Relaxed structures from a DFT study of these cases:
- C on O's site with added F near the interface of amorphous Al2O3 on amorphous InGaZnO4
- C on O's site near the interface of amorphous Al2O3 on amorphous InGaZnO4

They can include metastable forms and reference structures, such as a clean host or a free molecule. Learned potentials proposed many of the starting structures, and made any amorphous part.

A periodic cell (Al52CGa20In20O157Zn20, charge +2), relaxed in r2SCAN:
270
Lattice="11 0 0 0 11 0 0 0 25.6374" pbc="T T T"
O 7.566 9.487 0.226
O 0.271 9.923 0.233
Ga 8.29 3.756 0.304
In 2.577 3.949 0.513
O 5.667 7.191 0.613
Zn 6.97 0.268 0.699
Zn 3.558 0.542 0.692
In 9.408 9.09 1.032
Ga 5.696 5.314 1.055
O 8.964 5.333 1.069
In 3.567 7.513 1.11
O 1.389 7.726 1.14
O 5.859 3.253 1.16
In 10.944 6.145 1.155
O 3.843 5.383 1.348
O 9.097 2.665 1.59
Zn 10.996 2.907 1.641
O 0.432 0.982 1.74
O 3.114 2.19 1.687
O 3.314 9.88 1.699
Zn 1.442 9.644 1.828
O 0.944 4.485 2.183
O 5.83 0.304 2.384
O 8.775 10.635 2.413
O 9.64 7.546 2.513
Ga 5.768 2.145 2.551
O 6.407 5.595 2.838
Zn 8.442 5.828 2.919
Ga 10.346 0.333 3.05
O 4.309 7.735 3.109
Ga 2.861 2.032 3.476
Zn 8.866 2.921 3.482
O 0.361 9.741 3.47
In 4.258 9.914 3.564
O 1.064 6.744 3.734
O 7.148 2.18 3.79
O 4.604 2.737 3.899
Zn 4.99 4.751 3.92
Ga 1.334 4.901 3.971
Ga 10.707 7.977 3.959
In 7.372 10.94 4.071
O 9.413 4.588 4.224
Zn 2.885 7.151 4.296
In 6.052 7.363 4.304
O 1.657 3.037 4.378
O 2.945 0.459 4.457
O 10.101 1.499 4.452
O 3.224 5.224 4.571
O 6.004 9.436 4.558
O 7.963 6.937 4.974
Zn 1.512 10.092 5.008
O 2.981 8.87 5.167
Ga 5.852 2.505 5.416
O 8.744 10.055 5.433
O 6.214 4.327 5.518
Zn 0.152 2.965 5.649
O 10.707 8.178 5.767
O 6.676 0.955 5.877
O 0.878 4.905 5.922
In 8.336 5.037 5.924
O 5.101 6.865 6.167
In 2.835 4.058 6.337
In 9.797 0.528 6.403
Zn 2.9 0.892 6.586
O 4.28 2.387 6.583
In 8.686 8.257 6.566
Zn 0.336 6.561 6.708
O 0.843 10.772 6.702
In 3.907 8.321 6.971
O 9.858 2.587 7.069
O 1.675 2.46 7.159
Zn 5.76 5.409 7.312
O 9.448 6.337 7.347
O 4.205 10.462 7.411
In 6.429 10.799 7.515
O 1.79 7.693 7.611
O 7.5 4.427 7.798
O 7.036 8.822 7.816
Ga 0.857 9.315 7.838
O 4.026 4.526 8.048
O 8.477 0.416 8.082
In 8.157 2.549 8.473
Ga 4.498 2.586 8.486
O 6.139 1.718 8.609
O 10.164 9.096 8.596
In 0.403 2.944 8.744
Zn 8.691 5.501 8.968
O 4.159 8.299 9.128
O 5.907 6.07 9.343
O 1.983 9.781 9.342
Ga 3.905 10.265 9.291
O 3.445 1.23 9.459
O 9.633 3.851 9.617
Zn 2.289 7.661 9.584
In 6.328 8.091 9.652
O 10.903 1.219 9.809
Ga 4.398 5.172 9.809
In 9.336 10.887 9.917
Ga 10.065 7.961 10.081
Zn 1.545 0.4 10.219
O 1.905 3.695 10.163
O 8.431 7.074 10.158
O 5.623 10.222 10.195
O 4.701 3.405 10.293
O 0.578 6.956 10.317
Zn 6.207 1.185 10.516
O 8.109 1.549 10.552
O 3.252 6.22 10.898
Ga 3.213 2.527 11.037
In 1.073 5.224 11.313
O 9.903 9.396 11.305
In 9.308 2.89 11.576
O 2.157 1.248 11.816
Zn 7.902 6.375 11.91
Ga 4.118 7.549 11.918
O 3.391 9.303 11.9
O 5.955 7.7 12.015
O 5.156 1.221 12.121
Zn 5.033 10.329 12.249
O 10.885 3.92 12.344
O 8.085 4.549 12.31
O 3.666 3.753 12.748
O 10.072 1.261 12.885
Ga 0.917 1.235 13.144
Ga 9.854 8.973 13.096
C 4.882 3.785 13.23
O 8.367 7.798 13.206
O 0.589 8.198 13.399
Ga 2.258 9.158 13.39
O 5.349 4.907 13.55
Ga 5.799 2.081 13.594
O 3.344 7.32 13.566
Zn 3.149 5.414 13.697
O 1.159 5.524 13.674
Ga 6.661 8.294 13.732
O 7.581 2.419 13.935
O 6.186 10.076 13.918
Al 8.036 4.152 14.007
O 1.427 10.71 14.017
Al 0.225 4.032 14.119
O 1.197 2.595 14.29
O 9.523 9.961 14.585
Al 0.7 6.947 14.661
In 9.212 1.102 14.814
O 9.583 3.898 14.808
O 7.495 5.563 14.948
O 3.115 9.242 15.107
O 5.727 7.553 15.219
O 5.226 1.41 15.268
O 10.18 7.171 15.493
Al 3.641 7.56 15.492
Al 6.111 10.878 15.541
O 4.017 5.752 15.553
Al 5.796 5.668 15.664
Al 1.949 10.418 15.763
O 3.074 3.449 15.905
O 1.939 6.841 15.853
Al 9.844 8.939 16.011
O 7.732 0.31 16.143
Al 1.429 2.533 16.098
O 0.696 4.303 16.088
Al 8.621 6.47 16.05
O 2.265 1.015 16.331
Al 2.429 5.082 16.28
O 8.2 8.227 16.341
O 10.553 1.907 16.358
Al 4.572 2.697 16.404
O 0.459 9.607 16.42
O 5.811 4.015 16.498
Al 9.839 3.572 16.682
O 5.511 9.721 16.722
Al 6.512 8.189 16.916
O 8.926 5.114 17.149
O 8.087 2.774 17.193
O 6.659 6.326 17.283
O 3.957 7.695 17.37
Al 7.263 4.303 17.532
Al 7.859 1.116 17.742
O 2.716 10.145 17.676
O 4.31 1.927 17.942
Al 4.219 9.348 17.888
O 2.506 5.231 18.009
O 1.519 2.594 18.082
Al 0.959 9.558 18.149
Al 2.621 1.058 18.185
Al 2.747 6.907 18.448
O 10.292 3.488 18.505
O 6.466 0.486 18.633
O 1.363 7.934 18.635
O 10.184 9.076 18.623
O 9.317 0.783 18.698
Al 10.874 1.786 18.707
Al 1.126 4.302 18.743
O 6.71 8.464 18.682
O 0.874 0.215 18.84
O 0.068 5.729 18.894
Al 7.17 6.742 19.119
Al 9.413 5.022 19.234
O 7.429 4.704 19.262
O 8.903 6.807 19.319
Al 10.66 7.416 19.318
Al 5.122 1.479 19.497
O 4.551 9.338 19.655
Al 9.464 10.303 19.674
Al 6.375 9.933 19.816
O 3.343 0.859 19.897
O 3.459 6.748 20.043
O 5.934 6.356 20.329
O 1.844 4.251 20.419
O 0.436 1.924 20.471
O 5.993 2.776 20.456
O 7.982 10.168 20.517
Al 0.966 0.202 20.747
Al 6.137 4.595 20.785
Al 4.859 7.737 20.807
O 2.033 9.752 20.84
O 5.575 0.328 20.893
O 9.753 4.691 20.954
O 0.084 7.452 21.038
Al 3.743 10.428 20.991
Al 2.944 5.466 21.132
O 10.423 10.405 21.105
Al 1.279 2.985 21.536
O 6.227 8.748 21.455
O 4.375 4.54 21.642
Al 6.604 1.642 21.831
Al 1.647 8.177 21.792
Al 0.051 5.767 21.851
O 3.616 8.334 22.022
O 1.826 6.302 22.209
Al 7.595 9.611 22.156
O 8.262 2.338 22.259
O 7.175 4.85 22.287
Al 8.856 4.191 22.409
O 1.003 0.484 22.55
O 2.684 2.456 22.527
O 0.425 3.99 22.665
O 3.87 10.951 22.779
Al 4.143 3.352 22.934
Al 10.6 10.253 22.895
O 6.995 0.1 23.019
O 9.066 9.079 23.004
O 5.604 2.373 23.137
O 9.761 5.926 23.106
Al 2.472 0.856 23.335
O 0.771 8.877 23.283
O 5.018 6.477 23.503
Al 4.142 7.948 23.648
Al 6.562 5.777 23.683
Al 9.27 7.457 23.77
Al 5.355 10.858 23.763
Al 8.704 1.724 23.881
O 10.002 0.541 24.2
O 9.312 3.537 24.215
O 7.565 7.177 24.186
O 5.365 9.148 24.251
Al 0.092 3.948 24.359
O 4.059 3.481 24.698
O 2.839 8.077 24.795
O 2.154 0.531 24.991
Al 5.718 2.655 25.025
Al 1.048 8.402 25.015
O 6.679 4.621 25.067
O 7.501 1.96 25.186
O 1.003 5.163 25.222
O 10.273 7.665 25.223
Al 6.554 8.238 25.198
O 5.204 0.822 25.261
O 0.608 2.589 25.352
Al 0.447 0.756 25.512

A periodic cell (Al52CGa20In20O157Zn20, charge +1, net moment 1 μB), relaxed in r2SCAN:
270
Lattice="11 0 0 0 11 0 0 0 25.6374" pbc="T T T"
O 7.576 9.484 0.22
O 0.279 9.92 0.237
Ga 8.285 3.759 0.312
In 2.57 3.948 0.491
O 5.69 7.18 0.623
Zn 6.966 0.259 0.699
Zn 3.555 0.535 0.68
Ga 5.688 5.301 1.065
O 8.964 5.333 1.083
In 3.572 7.514 1.075
O 1.391 7.721 1.127
In 9.413 9.093 1.05
O 5.862 3.235 1.173
In 10.946 6.149 1.165
O 3.836 5.385 1.312
O 3.105 2.205 1.64
O 9.073 2.662 1.599
Zn 10.973 2.901 1.636
O 3.337 9.818 1.599
O 0.412 0.981 1.74
Zn 1.462 9.64 1.839
O 0.93 4.472 2.172
O 5.82 0.291 2.356
O 8.777 10.623 2.44
O 9.639 7.55 2.533
Ga 5.771 2.123 2.57
O 6.397 5.559 2.849
Zn 8.451 5.819 2.944
Ga 10.353 0.315 3.07
O 4.296 7.706 3.078
Ga 2.836 2.022 3.429
Zn 8.829 2.884 3.492
O 0.382 9.74 3.484
In 4.266 9.884 3.492
O 1.044 6.732 3.706
O 7.134 2.107 3.831
O 4.583 2.695 3.902
Zn 4.987 4.706 3.954
Ga 1.322 4.889 3.956
Ga 10.723 7.994 3.974
In 7.362 10.924 4.119
O 2.914 0.375 4.189
O 9.385 4.546 4.233
Zn 2.872 7.129 4.263
In 6.048 7.332 4.257
O 1.646 3.018 4.371
O 10.093 1.486 4.468
O 3.203 5.2 4.546
O 6.018 9.392 4.473
O 7.943 6.886 4.98
Zn 1.583 10.191 5.012
O 2.944 8.841 5.127
Ga 5.747 2.426 5.482
O 6.179 4.243 5.525
O 8.755 10.058 5.457
Zn 0.093 2.973 5.628
O 10.67 8.161 5.783
O 0.838 4.909 5.883
In 8.322 4.982 5.945
O 6.606 0.899 5.958
O 5.07 6.844 6.092
In 2.777 4.008 6.303
In 9.752 0.56 6.442
O 4.165 2.341 6.609
In 8.65 8.235 6.563
Zn 0.305 6.546 6.711
O 0.836 10.781 6.721
In 3.883 8.293 6.92
Zn 2.727 0.899 7.039
O 9.724 2.652 7.032
O 1.504 2.519 7.161
Zn 5.715 5.403 7.258
O 4.175 10.386 7.309
O 9.424 6.315 7.362
O 1.743 7.675 7.614
In 6.367 10.793 7.67
O 7.441 4.452 7.79
O 7.053 8.789 7.838
Ga 0.82 9.297 7.84
O 3.979 4.548 7.97
O 8.438 0.438 8.12
Ga 4.391 2.604 8.54
In 8.063 2.569 8.509
O 10.139 9.107 8.63
O 6.068 1.826 8.699
In 0.254 3.091 8.743
Zn 8.585 5.539 8.982
O 3.275 1.119 9.087
O 4.137 8.314 9.061
O 5.83 6.098 9.228
Ga 3.869 10.223 9.209
O 1.924 9.775 9.348
O 9.457 3.856 9.634
Zn 2.23 7.669 9.586
Ga 4.289 5.237 9.713
In 6.267 8.09 9.672
O 10.89 1.28 9.763
O 5.675 10.322 9.881
In 9.349 10.928 9.938
O 1.677 4.002 9.983
Zn 1.602 0.53 10.1
Ga 10.065 7.989 10.13
O 8.435 7.07 10.221
O 4.378 3.437 10.274
O 0.547 6.998 10.454
Zn 6.159 1.179 10.608
O 8.086 1.535 10.59
O 3.252 6.383 10.767
Ga 2.795 3.026 11.194
O 9.809 9.432 11.332
In 9.363 2.834 11.589
In 1.181 5.361 11.629
O 2.166 1.387 11.715
O 6.019 4.977 11.711
O 3.404 9.392 11.899
Zn 8.321 6.378 12.029
Ga 4.065 7.569 11.965
O 5.881 7.919 11.967
O 5.262 1.284 12.266
O 0.107 3.589 12.278
O 8.445 4.583 12.469
O 2.769 4.259 12.551
C 5.412 5.276 12.633
Zn 4.819 10.499 12.565
O 10.058 1.14 12.89
Ga 0.923 1.274 13.069
Ga 9.833 9.1 13.151
O 8.372 7.854 13.266
Ga 2.24 9.116 13.381
O 3.155 7.338 13.503
O 0.514 8.3 13.476
O 0.451 5.637 13.642
Ga 5.644 2.36 13.727
Ga 6.628 8.323 13.698
O 7.516 2.431 13.945
Zn 4.026 4.128 13.949
O 1.54 10.766 13.946
O 6.17 10.082 13.987
Al 0.195 3.957 14.063
Al 8.091 4.09 14.094
O 1.133 2.504 14.373
Al 0.592 6.983 14.689
O 9.52 10.012 14.68
In 9.213 1.147 14.841
O 9.601 3.673 14.876
O 7.45 5.505 14.975
O 3.135 9.223 15.116
O 5.732 7.554 15.211
Al 3.614 7.477 15.319
O 5.25 1.409 15.389
O 4.098 5.67 15.401
Al 6.14 10.904 15.578
O 10.174 7.228 15.684
Al 1.985 10.441 15.698
O 3.118 3.426 15.842
Al 5.813 5.715 15.83
O 1.947 6.766 15.755
Al 1.429 2.493 16.136
O 0.723 4.259 16.114
Al 8.581 6.511 16.118
Al 9.843 8.991 16.123
O 7.76 0.312 16.184
Al 2.434 5.071 16.177
O 8.168 8.286 16.345
O 2.319 1.003 16.352
O 0.512 9.644 16.391
O 10.598 1.854 16.524
Al 4.609 2.695 16.47
Al 9.89 3.552 16.717
O 5.794 4.061 16.681
O 5.518 9.742 16.754
Al 6.509 8.242 16.918
O 8.929 5.087 17.14
O 8.114 2.742 17.233
O 6.727 6.386 17.301
O 3.974 7.641 17.308
Al 7.312 4.245 17.595
O 2.748 10.143 17.713
Al 7.868 1.094 17.776
O 2.542 5.207 17.927
Al 4.214 9.295 17.859
O 4.298 1.959 18.006
O 1.566 2.583 18.09
Al 1.011 9.564 18.106
Al 2.645 1.036 18.203
Al 2.764 6.876 18.393
O 10.323 3.493 18.528
O 10.188 9.074 18.534
Al 10.882 1.76 18.637
O 1.386 7.926 18.587
O 6.464 0.491 18.657
O 9.317 0.765 18.729
Al 1.166 4.291 18.699
O 6.726 8.476 18.698
O 0.884 0.198 18.831
O 0.11 5.724 18.879
Al 7.204 6.765 19.13
Al 9.454 5.024 19.234
O 7.47 4.712 19.294
O 8.941 6.812 19.286
Al 10.7 7.413 19.269
Al 5.12 1.476 19.527
O 4.557 9.317 19.644
Al 9.478 10.27 19.657
Al 6.377 9.938 19.814
O 3.341 0.843 19.93
O 3.47 6.73 20.001
O 5.953 6.356 20.321
O 0.443 1.91 20.446
O 1.866 4.244 20.39
O 6.009 2.775 20.467
O 7.995 10.14 20.511
Al 0.973 0.195 20.726
Al 6.154 4.597 20.791
Al 4.864 7.736 20.774
O 2.035 9.734 20.835
O 5.583 0.319 20.908
O 9.764 4.707 20.956
O 0.097 7.454 21
Al 3.741 10.398 20.991
Al 2.953 5.461 21.106
O 10.441 10.366 21.084
Al 1.283 2.98 21.505
O 6.225 8.741 21.46
O 4.385 4.543 21.635
Al 6.616 1.636 21.838
Al 0.058 5.773 21.836
Al 1.646 8.17 21.779
O 3.625 8.313 22.002
O 1.832 6.296 22.184
Al 7.597 9.601 22.151
O 8.274 2.335 22.26
O 7.187 4.851 22.294
Al 8.868 4.19 22.408
O 1.003 0.471 22.533
O 2.688 2.453 22.512
O 0.432 3.98 22.65
O 3.865 10.931 22.779
Al 4.148 3.347 22.924
Al 10.605 10.243 22.88
O 7 0.091 23.019
O 9.068 9.074 22.999
O 5.611 2.372 23.134
O 9.783 5.935 23.104
Al 2.469 0.853 23.319
O 0.764 8.861 23.275
O 5.022 6.462 23.518
Al 4.148 7.935 23.631
Al 6.567 5.768 23.694
Al 9.277 7.459 23.774
Al 5.356 10.844 23.757
Al 8.712 1.724 23.884
O 10.006 0.535 24.19
O 9.31 3.544 24.212
O 7.573 7.169 24.186
O 5.368 9.133 24.249
Al 0.093 3.948 24.346
O 4.065 3.478 24.686
O 2.831 8.055 24.761
O 2.147 0.541 24.977
Al 5.717 2.645 25.027
Al 1.046 8.399 25.013
O 6.681 4.612 25.078
O 5.203 0.815 25.246
O 7.504 1.955 25.182
O 0.997 5.163 25.214
O 10.269 7.667 25.232
Al 6.563 8.231 25.201
O 0.588 2.587 25.347
Al 0.445 0.752 25.511

A periodic cell (Al52CGa20In20O157Zn20), relaxed in r2SCAN:
270
Lattice="11 0 0 0 11 0 0 0 25.6374" pbc="T T T"
O 7.585 9.491 0.238
Ga 8.27 3.729 0.313
O 0.271 9.909 0.261
In 2.563 3.912 0.518
Zn 6.872 0.252 0.569
O 5.695 7.19 0.648
Zn 3.621 0.473 0.663
Ga 5.688 5.298 1.081
O 8.982 5.291 1.075
In 3.565 7.493 1.081
O 1.378 7.691 1.121
In 9.407 9.061 1.11
O 5.872 3.21 1.179
In 10.961 6.108 1.159
O 3.833 5.37 1.331
O 3.347 9.717 1.545
O 3.087 2.15 1.605
O 9.017 2.61 1.602
Zn 10.913 2.843 1.648
O 0.417 0.94 1.762
Zn 1.483 9.607 1.848
O 5.594 0.267 2.085
O 0.911 4.389 2.169
Ga 5.771 2.022 2.53
O 9.683 7.465 2.538
O 8.864 10.452 2.641
O 6.402 5.533 2.863
Zn 8.464 5.733 2.933
Ga 10.443 0.241 3.143
O 4.372 7.685 3.099
Ga 2.851 1.905 3.39
In 4.421 9.857 3.38
Zn 8.769 2.752 3.513
O 0.464 9.645 3.53
O 1.124 6.619 3.656
O 7.098 1.851 3.816
O 4.587 2.581 3.866
Zn 4.992 4.612 3.946
Ga 1.325 4.763 3.958
Ga 10.807 7.87 3.962
O 2.967 0.224 4.087
O 9.27 4.444 4.223
Zn 2.943 7.02 4.257
In 6.133 7.32 4.264
O 1.648 2.864 4.352
O 6.192 9.414 4.384
O 10.012 1.416 4.46
O 3.196 5.075 4.543
In 7.68 10.877 4.45
O 8.003 6.868 5.016
Zn 1.713 10.041 5.024
O 3.041 8.68 5.2
O 6.189 4.056 5.442
Ga 5.701 2.249 5.475
Zn 0.044 2.673 5.614
O 0.758 4.71 5.831
O 10.745 7.935 5.76
In 8.277 4.945 5.948
O 8.95 10.06 5.889
O 6.728 0.887 6.144
O 5.176 6.667 6.064
In 2.716 3.807 6.27
O 4.114 2.142 6.541
Zn 0.303 6.336 6.731
In 8.799 8.108 6.699
O 1.089 10.534 6.8
In 4.028 8.109 6.934
Zn 2.78 0.74 7.095
O 9.657 2.414 7.124
Zn 5.556 5.067 7.144
In 10.015 0.244 7.222
O 1.413 2.363 7.169
O 9.412 6.129 7.43
O 4.275 10.186 7.365
O 7.322 4.375 7.731
O 1.885 7.334 7.661
O 7.024 8.591 7.784
In 6.414 10.642 7.766
O 3.914 4.391 7.888
Ga 1.092 9.01 7.916
O 10.311 8.917 8.4
O 8.343 0.268 8.546
In 7.923 2.463 8.459
Ga 4.287 2.637 8.581
O 5.952 1.81 8.722
In 0.081 3.02 8.698
O 3.312 1.019 9.045
Zn 8.302 5.504 9.085
O 4.253 8.037 9.059
Ga 3.899 9.984 9.244
O 10.867 0.954 9.275
O 2.044 9.643 9.401
Zn 2.505 6.831 9.492
O 9.255 3.784 9.641
In 6.342 7.898 9.65
Zn 1.627 0.468 9.928
O 1.332 4.079 9.935
O 6.318 5.785 9.862
O 5.683 10.16 9.878
Ga 10.181 8.04 10.045
O 8.513 7.237 10.144
O 4.197 3.351 10.369
O 0.59 6.907 10.384
In 9.327 0.206 10.501
Zn 5.938 1.064 10.543
O 7.832 1.625 10.732
O 3.651 6.188 10.909
Ga 5.142 4.889 10.999
Ga 2.527 3.212 11.128
O 10.023 9.434 11.257
O 1.856 1.533 11.495
In 0.479 5.237 11.596
In 8.732 3.185 11.672
Ga 4.195 7.591 11.942
O 3.461 9.346 11.896
Zn 8.029 6.83 12.007
O 6.034 7.851 12.085
O 5.058 1.219 12.189
O 10.633 3.412 12.377
O 8.464 5.076 12.454
O 2.103 4.268 12.58
O 10 0.628 12.678
Zn 4.697 10.508 12.763
Ga 0.779 1.259 12.929
C 5.271 4.346 12.929
O 8.441 8.284 13.243
Ga 9.929 9.508 13.18
Ga 2.216 9.062 13.306
Ga 5.678 2.478 13.353
Zn 3.537 5.112 13.48
O 3.263 7.267 13.485
O 0.485 8.384 13.5
O 7.605 2.645 13.568
O 0.069 5.684 13.663
O 6.187 5.03 13.805
Ga 6.717 8.507 13.799
O 1.63 10.819 13.763
O 6.157 10.241 14.018
Al 0.003 3.968 14.131
Al 7.94 4.475 14.051
O 0.711 2.335 14.386
Al 0.434 7.036 14.687
In 9.229 1.348 14.802
O 9.38 3.682 14.95
O 9.599 10.24 14.857
O 3.14 9.282 15.009
O 5.266 1.683 15.12
O 7.782 5.865 15.151
O 5.767 7.675 15.216
O 4.083 5.799 15.442
Al 3.589 7.555 15.356
Al 5.902 5.777 15.466
Al 1.99 10.548 15.529
Al 6.095 0.144 15.554
O 1.893 6.802 15.618
O 3.031 3.491 15.744
O 10.241 7.426 15.896
O 0.667 4.308 15.959
O 7.687 0.637 16.126
Al 1.377 2.56 16.084
Al 2.42 5.131 16.104
O 2.308 1.079 16.254
Al 4.607 2.896 16.292
Al 9.898 9.181 16.291
Al 8.668 6.734 16.368
O 8.182 8.506 16.441
O 0.631 9.764 16.356
O 5.854 4.201 16.493
O 10.547 1.959 16.632
O 5.519 9.899 16.71
Al 9.782 3.632 16.782
Al 6.499 8.34 16.891
O 9.008 5.229 17.293
O 6.775 6.491 17.35
O 3.91 7.791 17.277
O 8.069 2.962 17.373
Al 7.252 4.524 17.566
O 2.83 10.316 17.738
Al 7.858 1.279 17.775
O 4.382 2.084 17.839
O 2.474 5.311 17.858
Al 4.259 9.418 17.86
O 1.595 2.675 18.034
Al 2.715 1.183 18.096
Al 1.117 9.71 18.051
Al 2.737 6.969 18.358
O 10.184 9.213 18.397
O 6.476 0.596 18.635
Al 10.893 1.85 18.596
O 10.385 3.61 18.557
O 1.394 8.067 18.572
O 9.293 0.883 18.73
Al 1.157 4.375 18.705
O 6.619 8.586 18.692
O 0.872 0.283 18.826
O 0.141 5.853 18.934
Al 9.455 5.16 19.198
Al 7.179 6.891 19.151
Al 10.715 7.552 19.237
O 7.424 4.891 19.315
O 8.941 6.985 19.261
Al 5.158 1.64 19.43
Al 9.482 10.368 19.599
O 4.532 9.449 19.664
O 3.401 1.045 19.825
Al 6.363 10.061 19.802
O 3.464 6.805 19.95
O 0.449 1.986 20.426
O 6.021 2.908 20.424
O 1.891 4.294 20.371
O 5.951 6.505 20.39
O 8.003 10.171 20.461
Al 0.943 0.273 20.709
Al 6.17 4.725 20.791
Al 4.827 7.862 20.767
O 2.086 9.872 20.84
O 5.589 0.468 20.867
O 9.738 4.832 20.923
Al 3.757 10.63 20.898
O 0.097 7.608 20.976
Al 2.946 5.548 21.075
O 10.432 10.412 21.05
Al 1.279 3.05 21.493
O 6.169 8.892 21.482
O 4.374 4.641 21.633
Al 6.611 1.763 21.8
Al 0.018 5.897 21.778
Al 1.666 8.263 21.773
O 3.579 8.26 22.03
O 1.777 6.34 22.134
Al 7.61 9.673 22.115
O 8.291 2.396 22.229
O 7.208 4.911 22.304
Al 8.908 4.255 22.397
O 0.979 0.538 22.523
O 2.675 2.516 22.518
O 0.347 3.988 22.627
O 3.858 10.997 22.708
Al 4.134 3.436 22.916
Al 10.599 10.287 22.861
O 7.008 0.159 22.981
O 9.059 9.114 22.977
O 5.624 2.501 23.093
O 9.778 6.008 23.078
Al 2.458 0.895 23.312
O 0.767 8.92 23.277
O 5.027 6.466 23.603
Al 4.132 7.926 23.649
Al 6.58 5.785 23.721
Al 5.35 10.844 23.664
Al 8.705 1.746 23.849
Al 9.261 7.51 23.778
O 9.991 0.543 24.179
O 9.301 3.569 24.218
O 7.57 7.197 24.206
O 5.35 9.157 24.249
Al 0.093 3.919 24.341
O 4.052 3.514 24.685
O 2.808 8.038 24.762
O 2.157 0.519 24.966
Al 5.705 2.68 24.995
Al 1.031 8.406 25.015
O 5.174 0.854 25.111
O 7.487 1.965 25.142
O 6.675 4.62 25.097
O 1.007 5.127 25.21
O 10.257 7.68 25.234
Al 6.546 8.249 25.211
O 0.565 2.556 25.353
Al 0.456 0.727 25.521
